Relaxed crystal structures

Cs2SiP2 (Ibam), relaxed in HSEsol:
{"group": "Ibam", "cell": {"a": 7.425, "b": 14.076, "c": 6.134}, "sites": [["Cs", "8j", 0.168, 0.3527, 0], ["Si", "4a", 0, 0, 0.25], ["P", "8j", 0.1519, 0.0876, 0]]}

Cs2SiS3 (C2/m), relaxed in HSEsol:
{"group": "C2/m", "cell": {"a": 13.688, "b": 7.092, "c": 9.919, "beta": 125.84}, "sites": [["Cs", "4i", 0.1981, 0, 0.8136], ["Cs", "4i", 0.4209, 0, 0.6411], ["Si", "4i", 0.1124, 0, 0.1735], ["S", "4i", 0.2811, 0, 0.2201], ["S", "4i", 0.1101, 0, 0.3799], ["S", "4g", 0, 0.2265, 0]]}

Cs2Si2S5 (I-42m), relaxed in HSEsol:
{"group": "I-42m", "cell": {"a": 10.764, "c": 9.518}, "sites": [["Cs", "8f", 0.2884, 0, 0], ["Si", "8i", 0.1158, 0.1158, 0.3712], ["S", "4e", 0, 0, 0.2384], ["S", "8g", 0.2302, 0, 0.5], ["S", "8i", 0.2273, 0.2273, 0.2548]]}

Cs2SiSe3 (C2/m), relaxed in HSEsol:
{"group": "C2/m", "cell": {"a": 14.18, "b": 7.328, "c": 10.292, "beta": 125.24}, "sites": [["Cs", "4i", 0.1975, 0, 0.8167], ["Cs", "4i", 0.418, 0, 0.6377], ["Si", "4i", 0.1134, 0, 0.1758], ["Se", "4i", 0.2867, 0, 0.2227], ["Se", "4i", 0.1097, 0, 0.3875], ["Se", "4g", 0, 0.2347, 0]]}

Cs2Si2Se5 (I-42m), relaxed in HSEsol:
{"group": "I-42m", "cell": {"a": 11.273, "c": 9.843}, "sites": [["Cs", "8f", 0.2865, 0, 0], ["Si", "8i", 0.117, 0.117, 0.3684], ["Se", "4e", 0, 0, 0.2293], ["Se", "8g", 0.235, 0, 0.5], ["Se", "8i", 0.2315, 0.2315, 0.2489]]}

Cs3Si3P5 (Pmm2), relaxed in HSEsol:
{"group": "Pmm2", "cell": {"a": 7.386, "b": 11.112, "c": 10.635}, "sites": [["Cs", "4i", 0.2418, 0.2936, 0.38], ["Cs", "1b", 0, 0.5, 0.0669], ["Cs", "1d", 0.5, 0.5, 0.0654], ["Cs", "2h", 0.5, 0.1596, 0.655], ["Cs", "1d", 0.5, 0.5, 0.6806], ["Si", "1a", 0, 0, 0.2332], ["Si", "1c", 0.5, 0, 0.2197], ["Si", "4i", 0.2429, 0.1669, -0.0181], ["Si", "1a", 0, 0, 0.7393], ["Si", "2g", 0, 0.3267, 0.7539], ["P", "2e", 0.2596, 0, 0.3496], ["P", "2g", 0, 0.1714, 0.1181], ["P", "2h", 0.5, 0.172, 0.1056], ["P", "2e", 0.2503, 0, 0.8638], ["P", "4i", 0.2528, 0.3312, 0.8704], ["P", "2g", 0, 0.1679, 0.6202], ["P", "1b", 0, 0.5, 0.6286]]}

Cs2Si2S5 (C2/c), relaxed in HSEsol:
{"group": "C2/c", "cell": {"a": 15.684, "b": 15.702, "c": 9.336, "beta": 101.76}, "sites": [["Cs", "8f", 0.1566, 0.135, 0.8601], ["Cs", "8f", 0.3702, 0.0775, 0.3715], ["Si", "8f", 0.9373, 0.2956, 0.3835], ["Si", "8f", 0.0965, 0.1369, 0.3832], ["S", "4e", 0, 0.3767, 0.25], ["S", "4e", 0, 0.0584, 0.25], ["S", "8f", 0.0346, 0.2182, 0.5183], ["S", "8f", 0.1594, 0.2175, 0.2483], ["S", "8f", 0.8827, 0.3699, 0.5191], ["S", "8f", 0.1872, 0.0648, 0.5146]]}

Cs2Si2S5 (P21/m), relaxed in HSEsol:
{"group": "P2_1/m", "cell": {"a": 9.901, "b": 12.029, "c": 10.145, "beta": 88.06}, "sites": [["Cs", "2e", 0.0166, 0.25, 0.4061], ["Cs", "2e", 0.3702, 0.25, 0.1232], ["Cs", "4f", 0.3618, 0.4885, 0.6839], ["Si", "2e", 0.0635, 0.25, 0.8253], ["Si", "2e", 0.7791, 0.25, 0.032], ["Si", "4f", 0.7767, 0.3957, 0.7368], ["S", "2e", 0.2685, 0.25, 0.8137], ["S", "2e", 0.712, 0.25, 0.2245], ["S", "4f", 0.7116, 0.5367, 0.6464], ["S", "2e", -0.005, 0.25, 0.0273], ["S", "2e", 0.7044, 0.25, 0.6362], ["S", "4f", 0.9934, 0.3959, 0.7263], ["S", "4f", 0.7024, 0.3958, 0.9379]]}
